Relaxed structures from a DFT study of the aqueous oxidation of the Si-H bond of SiH3-H by H2O2; 3 further explicit waters, one-step oxidation

They can include metastable forms and fragments. Learned potentials proposed many of the starting structures.

The reactants' complex (12 H, 5 O and 1 Si atoms, singlet), relaxed in B3LYP-D4 in a continuum of water:
18
pbc="F F F"
Si 0.326 0.091 -2.558
H 0.295 -1.197 -1.823
O 2.076 0.007 0.956
O 1.552 -0.661 2.124
O -0.629 -1.875 0.978
O -1.892 0.597 0.722
O 0.394 2.093 0.786
H 1.528 0.863 -2.164
H -0.895 0.871 -2.243
H 0.371 -0.181 -4.017
H 1.503 0.824 0.899
H 0.788 -1.171 1.753
H -1.08 -2.569 1.485
H -0.421 -2.28 0.12
H -2.299 0.651 -0.156
H -1.52 -0.313 0.774
H 0.378 2.633 1.59
H -0.476 1.617 0.774

The products' complex (12 H, 5 O and 1 Si atoms, singlet), relaxed in B3LYP-D4 in a continuum of water:
18
pbc="F F F"
Si 1.938 -2.226 0.717
H 0.624 -0.91 -0.67
O -1.39 -0.38 1.75
O 0.588 -1.429 0.19
O 0.691 -0.034 -2.047
O -0.234 2.436 -1.427
O -1.856 2.113 0.74
H 3.081 -1.294 0.893
H 2.339 -3.289 -0.24
H 1.583 -2.834 2.019
H -2.158 -0.964 1.664
H -0.687 -0.794 1.192
H 0.114 -0.414 -2.726
H 0.326 0.873 -1.868
H -0.774 2.846 -2.121
H -0.839 2.348 -0.645
H -1.698 1.214 1.127
H -1.648 2.736 1.453
